Relaxed structures: amorphous SiO2/HfO2 with an oxide layer of 75% Cs and 25% Gd

Each slab has the added oxide between SiO2 below and HfO2 above. Learned potentials melted, quenched and relaxed it. DFT then relaxed only its middle, for up to 12 steps.

A slab (Cs6Gd2Hf24O102Si24), relaxed in r2SCAN:
158
Lattice="10.5 0 0 0 10.5 0 0 0 30" pbc="T T F"
O 6.674 5.241 5.159
O 9.338 4.465 5.299
O 5.724 2.921 5.403
O 8.583 6.984 5.388
O 5.652 0.36 5.532
O 3.814 4.537 5.614
O 0.122 8.522 5.63
O 7.84 9.416 5.627
O 0.932 2.723 5.675
Si 8.158 5.497 5.788
O 5.369 8.294 5.779
O 1.144 0.239 5.873
Si 5.435 4.437 5.857
O 3.397 1.702 5.966
O 3.029 6.829 5.995
Si 9.041 8.372 6.044
Si 5.002 1.686 6.149
Si 6.322 9.556 6.193
Si 0.051 3.935 6.253
Si 1.845 1.586 6.376
O 1.177 5.092 6.475
O 2.973 9.179 6.52
Si 1.333 9.261 6.477
Si 2.759 5.348 6.576
Si 4.019 7.942 6.611
O 5.596 4.886 7.42
O 8.157 5.403 7.416
O 9.838 3.473 7.648
O 5.412 1.902 7.694
O 8.956 8.503 7.666
O 6.14 9.698 7.81
O 1.737 1.59 7.995
O 4.577 7.365 8.047
O 0.969 8.95 8.034
O 3.217 5.222 8.159
Si 8.679 4.283 8.466
Si 4.744 5.787 8.473
O 9.903 0.354 8.728
Si 9.995 9.21 8.679
O 7.448 3.324 8.924
Si 6.218 2.303 9.059
Si 0.684 1.263 9.25
Si 6.031 9.9 9.408
O 9.493 5.054 9.601
O 6.669 0.866 9.688
O 5.358 5.742 9.903
Gd 1.158 4.986 10.043
O 4.49 9.549 9.959
O 0.103 2.568 10.06
O 9.727 8.471 10.069
O 5.325 2.978 10.18
O 1.349 0.337 10.434
O 2.856 3.682 10.376
O 6.649 8.984 10.671
O 1.265 6.985 10.954
Si 4.12 3.288 11.203
Si 5.12 8.86 11.343
Si 10.416 7.756 11.367
Si 5.554 5.836 11.501
Si 10.284 2.941 11.684
O 7.08 5.689 11.869
O 4.914 7.326 11.892
Si 0.895 0.12 11.992
O 8.854 3.707 11.951
O 0.864 4.035 12.085
O 4.655 4.61 12.123
O 9.481 6.642 12.138
O 4.054 1.979 12.165
O 0.239 9.143 12.281
O 10.371 1.399 12.364
O 4.713 9.872 12.549
Si 8.526 5.301 12.58
O 2.202 0.229 12.944
Si 3.772 0.658 13.067
Cs 7.136 1.58 13.288
Cs 2.183 6.03 13.687
O 8.433 5.136 14.133
O 4.248 0.976 14.54
Cs 0.47 1.307 15.775
Cs 4.832 8.115 15.879
Cs 4.932 4.494 16.094
Cs 10.009 6.488 16.222
Hf 4.089 0.879 16.607
O 2.521 6.33 16.555
O 2.754 10.004 16.689
O 3.008 2.564 16.789
O 5.959 0.227 16.945
O 8.937 1.33 18.349
O 1.162 4.492 18.397
O 6.271 7.768 18.388
O 1.046 8.168 18.379
O 1.188 1.097 18.501
O 8.957 4.746 18.539
Hf 2.34 6.365 18.456
O 8.822 7.953 18.545
O 3.711 0.972 18.639
O 3.668 4.647 18.559
O 3.598 8.08 18.585
Gd 7.469 9.888 18.557
Hf 2.398 2.882 18.741
O 6.443 4.537 18.729
Hf 2.292 9.742 18.758
Hf 7.892 2.971 18.868
Hf 7.563 6.344 19.098
O 6.377 1.905 19.429
Hf 10.289 1.054 20.022
Hf 10.4 4.648 20.046
Hf 4.961 8.032 20.045
Hf 10.229 8.129 20.011
Hf 4.876 4.729 20.102
O 0.875 6.383 20.115
O 6.044 9.763 20.15
Hf 4.889 0.915 20.203
O 0.9 2.842 20.283
O 0.878 9.838 20.268
O 3.802 2.865 20.468
O 8.841 2.909 20.544
O 3.63 6.318 20.502
O 6.15 6.364 20.501
O 3.542 9.77 20.546
O 8.888 9.931 20.455
O 8.885 6.36 20.604
O 4.785 1.09 22.192
O 10.036 1.098 22.197
O 4.779 4.593 22.188
O 10.03 4.607 22.194
O 4.786 8.088 22.195
O 10.038 8.112 22.204
O 2.255 1.096 22.389
O 7.505 1.097 22.393
O 2.249 4.596 22.38
O 7.502 4.602 22.387
O 2.256 8.099 22.392
O 7.508 8.101 22.399
Hf 3.366 2.847 22.669
Hf 8.615 2.851 22.674
Hf 3.37 6.345 22.671
Hf 8.62 6.351 22.683
Hf 3.371 9.847 22.676
Hf 8.624 9.851 22.688
Hf 0.782 1.1 23.782
Hf 6.031 1.094 23.78
Hf 0.782 4.6 23.777
Hf 6.027 4.595 23.776
Hf 0.787 8.101 23.787
Hf 6.033 8.094 23.784
O 4.73 2.846 24.146
O 9.981 2.858 24.148
O 4.734 6.339 24.149
O 7.173 2.848 24.199
O 1.925 2.85 24.199
O 1.932 6.346 24.198
O 7.177 6.344 24.208
O 9.989 6.355 24.157
O 4.736 9.843 24.153
O 7.177 9.848 24.21
O 1.931 9.851 24.204
O 9.987 9.859 24.168

A slab (Cs6Gd2Hf24O102Si24), relaxed in r2SCAN:
158
Lattice="10.5 0 0 0 10.5 0 0 0 30" pbc="T T F"
O 9.456 5.36 5.161
O 6.75 5.894 5.183
O 4.896 7.964 5.157
O 4.37 0.25 5.457
O 1.628 4.806 5.543
O 0.571 7.324 5.457
O 4.18 5.397 5.615
O 2.514 9.02 5.559
Si 5.356 6.507 5.776
O 6.089 2.103 5.924
O 3.513 2.834 5.902
Si 0.357 5.767 5.896
Si 4.083 9.208 5.881
O 0.042 10.028 5.911
Si 8.049 5.33 5.988
Si 1.043 8.726 6.118
Si 3.06 4.377 6.216
Si 4.574 1.642 6.275
O 7.927 3.803 6.496
O 8.487 1.21 6.693
Si 7.349 2.369 6.905
Si 9.803 0.37 7.115
O 8.207 6.273 7.308
O 5.62 6.753 7.359
O 0.142 5.611 7.517
O 4.476 9.098 7.462
O 1.114 8.47 7.71
O 0.369 1.413 7.82
O 2.906 4.525 7.839
O 4.504 1.344 7.88
O 9.441 9.755 8.244
Si 4.758 7.742 8.296
O 6.78 2.412 8.441
Si 9.351 6.058 8.422
O 3.315 7.041 8.462
Si 0.017 8.71 8.868
Si 5.592 1.52 9.072
Si 3.006 5.571 9.09
O 9.621 7.405 9.238
Si 0.55 1.71 9.423
O 6.131 0.054 9.499
O 8.928 4.957 9.521
O 5.452 8.07 9.716
O 0.456 3.302 9.764
O 1.948 1.111 9.942
O 1.626 5.83 9.913
O 4.099 5.138 10.216
O 0.713 9.099 10.231
O 9.879 1.055 10.327
O 5.058 2.216 10.412
Si 5.342 9.514 10.452
Si 9.813 4.117 10.581
O 3.807 9.969 10.638
Si 2.641 0.433 11.235
O 8.845 3.155 11.434
Si 1.394 5.899 11.518
Si 9.236 1.571 11.741
O 10.449 5.152 11.683
Si 0.677 8.868 11.844
O 7.871 0.743 11.886
Si 4.152 5.22 11.897
Cs 7.63 6.917 11.902
O 6.018 9.435 11.914
Si 4.706 2.274 11.997
O 1.346 7.395 12.108
O 3.221 1.633 12.155
O 2.54 5.103 12.313
O 1.78 10.013 12.265
O 4.792 3.806 12.442
O 4.87 6.46 12.513
O 9.821 8.984 12.627
Si 6.711 0.131 12.82
O 5.632 1.347 12.95
O 10.132 1.473 13.042
O 7.242 9.995 14.171
Cs 3.688 8.594 14.28
Gd 9.457 10.33 14.45
Cs 9.657 4.28 14.581
O 9.015 1.522 15.84
O 10.496 9.253 16.041
O 6.098 1.629 16.654
O 10.134 6.331 16.677
Cs 1.205 1.597 16.755
Cs 4.883 5.302 16.92
O 2.655 7.683 16.983
Cs 7.314 8.931 17.108
O 3.395 10.32 17.053
Hf 7.891 2.155 17.249
O 8.106 4.064 17.324
Hf 0.731 7.861 17.255
Hf 4.629 1.129 17.793
O 3.6 2.872 18.071
Gd 9.348 5.455 18.506
Hf 3.381 8.855 18.538
O 1.318 9.249 18.832
O 5.146 9.882 18.834
O 8.277 1.283 18.965
O 0.789 6.698 19.036
O 8.266 7.228 19.123
O 4.468 7.267 19.145
O 1.147 1.472 19.626
O 5.008 1.601 19.718
Hf 3.92 3.227 20.002
O 5.238 4.639 20.055
O 10.378 4.424 20.324
O 2.386 4.432 20.481
Hf 1.161 10.241 20.53
O 3.18 9.786 20.555
O 6.996 9.629 20.746
O 9.659 9.662 20.724
Hf 1.127 6.056 20.816
Hf 4.768 6.354 20.834
Hf 5.164 0.023 20.881
Hf 8.282 0.762 20.865
Hf 8.284 8.002 20.868
Hf 1.009 2.915 20.986
O 2.896 6.925 21.439
O 6.496 7.102 21.448
O 6.529 1.506 21.522
O 9.922 1.788 21.516
O 2.907 2.085 21.457
O 9.974 7.049 21.483
O 1.21 0.386 23.073
O 4.72 0.386 23.074
O 8.211 0.384 23.077
O 1.21 5.636 23.073
O 4.717 5.637 23.075
O 8.211 5.634 23.077
O 1.21 2.91 23.266
O 4.712 2.911 23.268
O 8.209 2.909 23.274
O 1.212 8.161 23.265
O 4.714 8.161 23.269
O 8.212 8.16 23.271
Hf 2.962 1.797 23.557
Hf 6.461 1.794 23.562
Hf 9.96 1.795 23.56
Hf 2.963 7.047 23.557
Hf 6.463 7.044 23.561
Hf 9.961 7.046 23.559
Hf 1.211 4.381 24.655
Hf 4.712 4.381 24.657
Hf 8.211 4.38 24.66
Hf 1.213 9.631 24.656
Hf 4.715 9.631 24.658
Hf 8.214 9.63 24.66
O 2.963 0.423 25.026
O 6.462 0.421 25.036
O 9.962 0.423 25.032
O 2.961 5.673 25.027
O 6.461 5.671 25.034
O 9.96 5.673 25.031
O 2.96 3.233 25.081
O 6.459 3.23 25.087
O 9.962 3.232 25.084
O 2.963 8.483 25.082
O 6.463 8.48 25.087
O 9.965 8.482 25.083

A slab (Cs6Gd2Hf24O102Si24), relaxed in r2SCAN:
158
Lattice="10.5 0 0 0 10.5 0 0 0 30" pbc="T T F"
O 3.771 7.743 5.18
O 9.585 5.311 5.283
O 9.465 2.635 5.406
O 9.933 0.17 5.458
O 1.26 6.575 5.457
O 5.697 9.625 5.46
O 1.648 9.165 5.558
O 7.476 1.032 5.821
O 9.752 8.157 5.836
Si 2.315 7.725 5.876
Si 10.224 6.617 6.021
O 6.062 6.858 5.951
Si 5.131 8.196 5.967
Si 9.016 1.282 6.174
O 4.958 1.707 6.157
Si 9.757 3.975 6.211
Si 0.182 9.459 6.174
Si 6.038 0.501 6.283
O 5.662 4.224 6.525
O 0.708 3.971 6.929
Si 4.71 3.021 7.095
O 3.136 3.356 7.123
Si 5.891 5.716 7.125
O 8.655 4.036 7.4
O 2.402 7.455 7.486
O 4.741 8.423 7.538
O 9.818 6.382 7.593
O 0.458 9.829 7.75
O 6.136 0.165 7.843
O 9.345 1.273 7.795
Si 1.774 3.389 7.994
O 4.539 5.926 8.017
O 7.151 5.95 8.114
Si 8.667 5.42 8.234
Si 3.788 7.325 8.293
O 1.317 1.88 8.425
Si 0.189 0.711 8.583
O 5.104 2.772 8.639
O 1.922 4.281 9.335
Si 6.07 0.041 9.441
O 9.224 5.497 9.767
O 6.824 1.407 9.899
O 3.552 7.509 9.855
Si 6.05 2.844 9.962
O 4.562 10.287 10.037
O 10.379 0.473 10.143
O 7.008 4.056 10.14
O 6.976 9.453 10.291
O 0.967 7.008 10.519
O 2.2 9.987 10.692
Si 10.198 6.044 10.914
Si 1.941 4.282 10.956
Si 2.513 7.094 11.045
Si 0.748 10.261 11.341
O 5.164 2.646 11.361
Si 3.731 9.63 11.371
O 2.326 2.853 11.532
O 0.437 4.678 11.494
O 2.882 5.535 11.461
Cs 8.84 2.52 11.845
Si 6.632 9.54 11.9
O 10.278 9.157 11.962
Cs 6 5.833 12.062
O 9.326 6.737 12.076
O 2.894 8.223 12.121
O 5.131 8.963 12.108
O 3.732 0.687 12.403
O 6.48 0.577 12.489
O 1.029 0.846 12.539
Si 5.222 1.631 12.623
Si 2.375 1.742 12.726
O 7.762 8.738 12.711
Si 9.33 8.194 12.906
O 5.17 2.373 13.991
O 2.53 2.374 14.124
O 9.744 8.076 14.399
Cs 0.315 4.776 14.717
Hf 3.977 2.605 15.738
O 2.929 4.384 15.953
Cs 6.009 7.004 16.232
Cs 9.029 10.287 16.326
O 4.983 0.885 16.387
O 5.629 3.758 16.432
Cs 2.091 8.821 16.396
O 2.4 1.538 16.598
O 8.518 4.934 16.919
O 0.737 5.998 17.267
Hf 7.167 3.628 17.527
Hf 2.428 5.071 17.724
O 3.659 6.616 17.917
O 6.943 9.289 17.98
Hf 5.482 0.148 18.111
O 7.204 1.697 18.173
Hf 9.498 6.315 18.159
O 3.61 3.489 18.338
O 9.933 8.234 18.267
Hf 2.231 1.851 18.457
O 0.905 3.428 18.484
O 7.52 6.79 18.899
O 4.284 9.034 18.878
O 4.082 1.292 19.133
O 1.577 0.201 19.352
O 7.293 4.027 19.438
Hf 3.915 7.053 19.819
O 9.68 5.396 19.913
Hf 7.408 8.923 19.904
O 8.742 0.016 20.024
O 2.576 5.303 19.959
Gd 0.13 9.211 20.111
O 6.187 0.084 20.195
Hf 7.512 1.691 20.186
O 5.199 5.39 20.233
Hf 4.063 3.692 20.277
Hf 0.39 3.9 20.343
Hf 7.197 5.757 20.49
Gd 3.507 10.238 20.524
O 2.389 8.1 20.735
O 2.231 2.721 20.782
O 9.336 2.659 20.784
O 5.869 7.7 20.798
O 5.708 2.609 20.883
O 8.935 7.858 20.878
O 0.461 3.975 22.44
O 3.967 3.974 22.433
O 7.465 3.975 22.436
O 0.466 9.226 22.45
O 3.968 9.227 22.45
O 7.469 9.229 22.451
O 0.465 1.448 22.637
O 3.966 1.447 22.636
O 7.466 1.448 22.644
O 0.467 6.7 22.637
O 3.967 6.7 22.633
O 7.466 6.702 22.638
Hf 2.216 2.564 22.92
Hf 5.715 2.563 22.922
Hf 9.215 2.566 22.925
Hf 2.217 7.817 22.931
Hf 5.716 7.818 22.93
Hf 9.217 7.818 22.932
Hf 0.465 5.229 24.024
Hf 3.966 5.227 24.018
Hf 7.464 5.227 24.022
Hf 0.466 10.482 24.032
Hf 3.965 10.481 24.033
Hf 7.466 10.48 24.036
O 2.217 3.936 24.389
O 5.714 3.933 24.391
O 9.212 3.935 24.397
O 2.216 9.188 24.404
O 5.717 9.185 24.406
O 9.219 9.187 24.407
O 2.215 1.131 24.454
O 5.712 1.129 24.457
O 9.217 1.13 24.458
O 2.217 6.376 24.451
O 5.713 6.374 24.451
O 9.215 6.375 24.452

A slab (Cs6Gd2Hf24O102Si24), relaxed in r2SCAN:
158
Lattice="10.5 0 0 0 10.5 0 0 0 30" pbc="T T F"
O 0.125 0.099 5.145
O 0.422 7.996 5.202
O 8.546 9.056 5.448
O 2.744 9.601 5.351
O 8.246 1.367 5.569
Si 1.164 9.407 5.61
O 8.871 6.288 5.712
O 7.656 3.997 5.753
Si 9.131 0.048 5.851
Si 9.46 7.758 5.932
O 4.395 0.877 6.301
O 6.388 6.367 6.288
O 4.925 8.612 6.366
Si 7.702 5.45 6.488
Si 3.871 9.848 6.536
Si 7.792 2.586 6.559
O 3.899 6.18 7.009
Si 5.206 7.167 7.049
O 3.931 3.467 7.113
O 6.352 2.299 7.212
O 1.158 9.436 7.222
Si 4.771 2.083 7.344
O 9.299 10.493 7.481
O 9.624 7.905 7.568
O 8.867 2.793 7.77
Si 3.706 4.853 7.944
Si 10.282 9.322 8.028
O 7.91 5.144 8.093
O 3.472 9.816 8.124
O 2.251 5.004 8.643
O 5.641 7.363 8.614
O 4.45 1.598 8.858
Si 8.786 3.986 8.881
O 4.783 5.034 9.203
O 10.202 4.593 9.276
Cs 7.022 0.05 9.417
Si 3.465 0.341 9.388
O 10.198 9.371 9.627
O 2.038 0.946 9.736
Si 1.224 4.667 9.857
Si 5.579 6.312 9.879
O 7.812 3.396 10.01
O 1.719 3.276 10.427
O 4.075 9.893 10.579
O 6.876 5.741 10.693
O 1.282 5.917 10.904
O 4.828 7.271 10.963
Si 1.301 1.7 11.054
O 10.187 2.218 11.192
Si 7.292 4.216 11.341
Si 10.237 9.516 11.265
Si 4.053 8.578 11.57
O 0.799 0.106 11.666
O 8.708 9.922 11.809
O 0.002 8.041 11.912
O 2.578 8.03 11.884
Si 1.294 7.019 12.119
O 6.187 3.594 12.204
O 8.74 4.244 12.207
O 6.275 0.627 12.263
O 2.262 1.947 12.368
Cs 3.783 4.577 12.422
Si 9.551 2.861 12.535
Si 7.802 0.347 12.821
O 4.857 9.008 12.924
O 8.597 1.692 13.209
O 0.231 3.148 13.62
O 1.305 6.367 13.569
Si 5.559 10.364 13.595
Cs 7.981 6.802 13.735
Si 1.676 2.276 13.843
O 7.184 9.974 14.094
O 2.613 3.336 14.62
O 4.685 0.484 14.734
O 1.472 1.025 14.777
Cs 0.522 8.824 15.281
Gd 1.233 4.976 15.539
O 9.58 5.277 15.858
Cs 4.505 7.995 16.092
Gd 3.178 1.645 16.321
Cs 9.556 1.654 16.279
O 7.645 3.747 16.84
Si 8.361 5.196 16.9
O 1.905 6.548 16.884
O 7.356 6.499 16.859
O 4.732 3.079 17.009
O 1.562 3.333 17.119
O 2.056 10.291 17.105
Hf 6.234 3.033 18.117
O 5.437 0.989 18.486
O 8.846 5.394 18.494
O 7.976 1.447 18.746
O 3.278 8.444 18.748
O 5.898 8.475 18.674
O 3.361 5.029 18.8
O 6.15 5.031 18.819
Hf 2.138 6.721 18.819
O 8.371 8.676 18.752
O 2.744 1.55 18.923
Hf 7.156 6.828 18.93
Hf 1.948 3.494 19.025
Hf 1.919 10.036 18.977
Hf 6.873 10.219 19.157
O 0.77 8.183 19.311
O 0.092 2.992 19.696
O 0.93 5.322 19.669
O 0.101 0.075 19.783
O 5.518 3.056 20.116
Hf 4.33 1.43 20.244
Hf 9.287 1.595 20.249
Hf 9.625 8.713 20.244
Hf 9.607 4.863 20.26
Hf 4.688 4.969 20.29
Hf 4.543 8.409 20.329
O 5.771 6.772 20.524
O 8.618 6.775 20.636
O 3.074 10.182 20.734
O 5.604 10.217 20.661
O 3.115 3.285 20.789
O 8.354 3.346 20.809
O 3.199 6.781 20.752
O 8.274 10.274 20.788
O 4.298 1.516 22.39
O 9.55 1.517 22.401
O 4.298 5.023 22.395
O 9.549 5.019 22.402
O 4.297 8.515 22.392
O 9.55 8.514 22.401
O 1.771 1.516 22.587
O 7.022 1.517 22.591
O 1.768 5.019 22.582
O 7.023 5.017 22.592
O 1.768 8.513 22.588
O 7.022 8.517 22.594
Hf 2.887 3.268 22.869
Hf 8.14 3.267 22.882
Hf 2.888 6.767 22.874
Hf 8.14 6.769 22.885
Hf 2.886 10.265 22.871
Hf 8.138 10.267 22.884
Hf 0.305 1.515 23.982
Hf 5.548 1.516 23.976
Hf 0.306 5.016 23.983
Hf 5.552 5.017 23.979
Hf 0.303 8.514 23.986
Hf 5.547 8.516 23.98
O 4.255 3.268 24.344
O 4.255 10.268 24.345
O 1.452 3.269 24.399
O 6.696 3.267 24.403
O 9.51 3.267 24.356
O 1.452 6.762 24.406
O 4.254 6.775 24.353
O 6.696 6.765 24.407
O 9.507 6.772 24.362
O 1.453 10.263 24.405
O 6.697 10.267 24.407
O 9.511 10.268 24.355

A slab (Cs6Gd2Hf24O102Si24), relaxed in r2SCAN:
158
Lattice="10.5 0 0 0 10.5 0 0 0 30" pbc="T T F"
O 7.008 1.477 5.164
O 7.602 4.289 5.197
O 7.91 9.407 5.25
O 3.692 1.853 5.364
O 8.846 6.849 5.423
O 3.615 4.779 5.465
O 2.352 7.379 5.54
O 5.194 10.15 5.568
O 0.074 8.82 5.773
Si 6.789 10.482 5.809
Si 7.038 2.917 5.934
O 2.514 9.981 5.866
Si 9.007 8.393 5.975
Si 3.836 0.393 6.118
Si 3.943 3.288 6.119
Si 7.943 5.652 6.069
Si 2.973 6.073 6.287
Si 1.629 8.667 6.261
O 6.534 6.389 6.382
O 5.534 3.272 6.475
O 1.665 5.462 7.038
O 8.116 2.613 7.1
O 2.869 3.189 7.348
O 4.109 6.675 7.293
O 8.678 5.124 7.434
O 6.96 10.434 7.429
O 8.649 8.45 7.574
O 3.984 0.674 7.724
O 0.127 3.354 7.652
Si 5.672 6.67 7.713
Si 1.584 4.051 7.817
Si 9.042 3.619 7.948
O 1.655 8.47 7.887
Si 7.398 9.168 8.35
O 6.181 8.06 8.409
O 5.913 5.393 8.681
Si 3.8 0.307 9.277
O 1.773 4.257 9.438
O 8.839 3.589 9.537
Si 1.922 8.623 9.461
O 2.323 10.219 9.617
O 4.872 9.704 9.792
O 3.239 7.748 9.892
O 7.71 9.595 9.855
O 4.123 1.633 10.154
O 6.459 2.944 10.319
Si 5.843 5.66 10.305
O 0.743 8.098 10.405
Si 4.548 8.352 10.638
O 5.695 7.216 10.694
Si 7.799 3.746 10.751
O 8.951 0.992 10.998
Si 1.332 4.232 10.986
O 4.618 4.875 10.98
O 7.279 5.259 10.969
Si 5.412 1.973 11.079
O 0.453 2.86 11.278
Si 7.73 10.415 11.258
O 0.639 5.612 11.405
O 6.307 0.72 11.504
Si 0.684 7.222 11.826
Si 9.661 2.084 11.96
O 8.508 3.251 12.13
O 2.539 3.882 12.071
O 4.347 8.728 12.184
O 4.753 2.671 12.408
Si 4.138 4.251 12.418
O 2.112 7.447 12.621
O 7.896 9.624 12.609
O 9.944 7.647 12.684
O 2.202 10.113 12.681
Gd 1.987 1.652 13.092
Si 2.973 8.752 13.103
O 10.271 1.408 13.275
Cs 6.802 7.011 13.606
O 4.459 4.998 13.734
Gd 9.593 9.405 14.061
O 3.57 8.829 14.602
Cs 5.892 0.627 14.685
O 2.457 1.315 15.122
O 1.002 8.925 15.107
O 9.066 7.764 15.58
O 8.895 0.205 15.84
Hf 2.521 10.031 15.923
Cs 8.881 4.645 16.337
Cs 4.025 6.249 16.607
Hf 0.088 8.092 16.717
O 4.102 10.052 17.07
O 1.099 6.511 17.283
O 7.11 2.246 17.491
O 1.192 9.769 17.477
Hf 8.14 0.553 17.556
O 6.861 9.579 17.683
Cs 1.613 2.705 17.83
O 10.017 8.084 18.714
Hf 5.2 9.9 18.671
O 9.664 0.804 18.884
O 4.594 1.348 19.046
O 5.11 4.282 18.988
O 10.153 4.8 18.951
O 4.628 8.04 18.983
Hf 6.165 2.631 19.263
Hf 0.786 6.495 19.337
Hf 0.591 9.776 19.463
O 7.108 0.682 19.817
O 2.006 0.497 19.902
O 2.661 5.933 19.858
O 1.728 8.244 20.143
O 7.852 3.211 20.246
Cs 7.565 7.688 20.286
O 2.629 3.099 20.497
Hf 3.954 4.557 20.601
Hf 8.815 1.172 20.727
Hf 9.405 4.357 20.7
Hf 3.64 7.867 20.652
Hf 3.498 1.343 20.758
O 4.534 9.791 20.941
O 10.25 6.178 21.137
O 9.937 10.019 21.134
O 10.228 2.673 21.193
O 5.113 2.791 21.2
O 4.878 6.339 21.239
O 3.672 1.072 22.824
O 8.922 1.055 22.824
O 3.673 4.566 22.817
O 8.922 4.556 22.818
O 3.672 8.074 22.821
O 8.922 8.058 22.822
O 0.952 1.065 23.02
O 6.202 1.063 23.017
O 0.951 4.563 23.019
O 6.201 4.563 23.013
O 0.95 8.068 23.021
O 6.201 8.066 23.015
Hf 5.086 2.814 23.303
Hf 10.337 2.812 23.305
Hf 5.09 6.315 23.299
Hf 10.339 6.312 23.304
Hf 5.085 9.815 23.306
Hf 10.335 9.815 23.308
Hf 2.422 1.068 24.411
Hf 7.671 1.058 24.408
Hf 2.427 4.566 24.406
Hf 7.674 4.558 24.403
Hf 2.424 8.069 24.408
Hf 7.673 8.059 24.406
O 1.277 2.817 24.836
O 3.72 2.821 24.779
O 6.525 2.811 24.831
O 8.966 2.807 24.776
O 1.282 6.317 24.831
O 3.723 6.318 24.772
O 6.529 6.312 24.827
O 8.971 6.303 24.777
O 1.275 9.82 24.837
O 3.718 9.819 24.781
O 6.524 9.811 24.834
O 8.966 9.803 24.782

A slab (Cs6Gd2Hf24O102Si24), relaxed in r2SCAN:
158
Lattice="10.5 0 0 0 10.5 0 0 0 30" pbc="T T F"
O 0.666 5.363 5.071
O 9.705 2.914 5.153
O 2.442 7.147 5.44
O 4.953 0.424 5.511
O 10.183 0.298 5.58
O 7.594 1.298 5.591
O 0.193 8.203 5.677
O 2.316 9.972 5.677
Si 9.18 1.547 5.929
Si 10.303 4.247 5.886
O 4.221 5.457 5.919
Si 0.956 6.766 5.894
O 5.508 2.968 6.046
O 4.506 8.368 6.139
Si 0.749 9.684 6.143
Si 6.073 1.426 6.193
O 6.653 5.391 6.184
Si 3.874 9.891 6.214
O 9.153 5.271 6.345
Si 3.725 6.947 6.376
Si 5.353 4.503 6.563
O 0.578 3.699 7.207
Si 7.882 5.614 7.19
O 9.308 1.839 7.528
O 0.909 6.389 7.493
O 6.154 0.969 7.759
O 7.91 7.113 7.84
O 0.769 9.697 7.776
O 3.804 10.355 7.778
O 3.369 6.848 7.973
O 5.13 4.514 8.185
Si 10.492 2.656 8.303
O 7.689 4.542 8.411
Si 4.909 0.551 8.728
O 1.204 1.643 8.681
Si 2.011 6.292 8.679
Si 0.931 0.096 9.089
Si 6.318 4.755 9.279
O 2.258 4.852 9.437
Si 7.725 7.201 9.474
O 9.932 3.35 9.648
O 4.216 1.67 9.699
O 6.372 6.313 9.783
O 1.552 7.271 9.89
O 10.091 0.116 10.02
O 2.106 10.04 10.041
O 9.05 6.446 10.082
O 5.395 10.177 10.054
O 7.622 8.591 10.277
O 6.295 3.813 10.548
Si 2.494 4.43 11.006
Si 4.731 0.811 11.059
Si 10.104 3.395 11.256
O 3.829 3.658 11.39
O 1.207 3.576 11.546
Si 1.66 7.127 11.497
Si 9.939 0.397 11.613
Si 9.28 6.278 11.676
Si 2.218 9.992 11.656
O 9.585 1.981 11.899
Si 5.406 3.437 11.867
O 9.318 4.657 11.941
O 2.571 5.835 11.862
Si 7.657 8.764 11.94
O 3.557 0.284 12.048
O 5.622 1.792 11.96
O 0.205 6.899 12.139
O 2.335 8.446 12.13
O 8.869 9.879 12.222
O 0.899 0.16 12.318
O 8.176 7.21 12.423
O 6.401 9.177 12.761
O 5.735 4.107 13.235
Cs 5.294 6.783 13.745
Cs 7.235 1.357 14.371
Cs 2.924 3.636 14.654
O 2.211 2.959 17.144
Cs 5.541 9.072 17.098
O 6.845 1.439 17.171
Cs 9.512 2.879 17.254
Cs 9.725 8.189 17.315
O 3.306 6.535 17.607
O 2.594 9.499 17.614
Gd 2.375 1.147 18.443
Gd 2.493 4.643 18.538
O 0.176 0.777 18.583
O 0.672 6.127 18.695
Hf 2.594 7.933 18.745
O 4.679 0.475 18.978
Hf 6.299 1.696 18.959
O 5.879 3.638 19.18
O 8.267 6.455 19.629
O 3.333 2.978 19.698
O 0.89 8.96 19.745
O 8.359 9.145 19.714
O 0.797 3.697 19.816
O 4.291 8.514 19.788
O 8.441 3.984 19.861
O 8.02 1.321 19.997
Hf 9.758 0.023 20.108
Hf 10.029 5.293 20.111
Hf 6.738 5.203 20.194
O 4.707 5.465 20.599
O 2.516 6.867 20.739
O 2.482 0.986 20.931
Hf 4.378 10.435 20.933
O 5.46 1.619 21.113
Hf 4.529 3.435 21.164
Hf 8.271 7.897 21.224
Hf 1.362 2.604 21.387
O 10.045 6.804 21.425
O 10.091 1.522 21.464
Hf 8.42 2.716 21.456
O 6.546 6.839 21.467
Hf 4.554 7.417 21.471
Hf 1.154 8.091 21.491
O 6.612 3.985 21.826
O 5.863 9.296 21.807
O 9.889 4.055 21.942
O 9.829 9.294 21.901
O 2.777 3.918 22.028
O 2.997 9.095 21.973
O 1.102 8.006 23.541
O 8.096 8.007 23.545
O 1.094 2.755 23.559
O 4.597 2.753 23.555
O 8.095 2.757 23.554
O 4.597 8.004 23.552
O 1.1 0.036 23.738
O 8.098 0.034 23.745
O 1.102 5.281 23.744
O 4.599 5.28 23.744
O 8.1 5.284 23.742
O 4.601 0.032 23.751
Hf 2.85 4.165 24.038
Hf 6.349 4.167 24.034
Hf 9.848 4.169 24.039
Hf 2.849 9.418 24.03
Hf 6.35 9.419 24.035
Hf 9.849 9.421 24.024
Hf 1.098 1.5 25.139
Hf 4.6 1.504 25.14
Hf 8.099 1.505 25.138
Hf 1.102 6.758 25.128
Hf 4.601 6.752 25.135
Hf 8.1 6.756 25.13
O 2.849 2.797 25.514
O 6.347 2.798 25.509
O 9.842 2.801 25.516
O 2.844 8.05 25.505
O 6.353 8.047 25.507
O 9.85 8.052 25.495
O 2.845 0.355 25.559
O 6.352 0.355 25.566
O 9.851 0.357 25.555
O 2.852 5.607 25.56
O 6.35 5.605 25.558
O 9.851 5.612 25.558
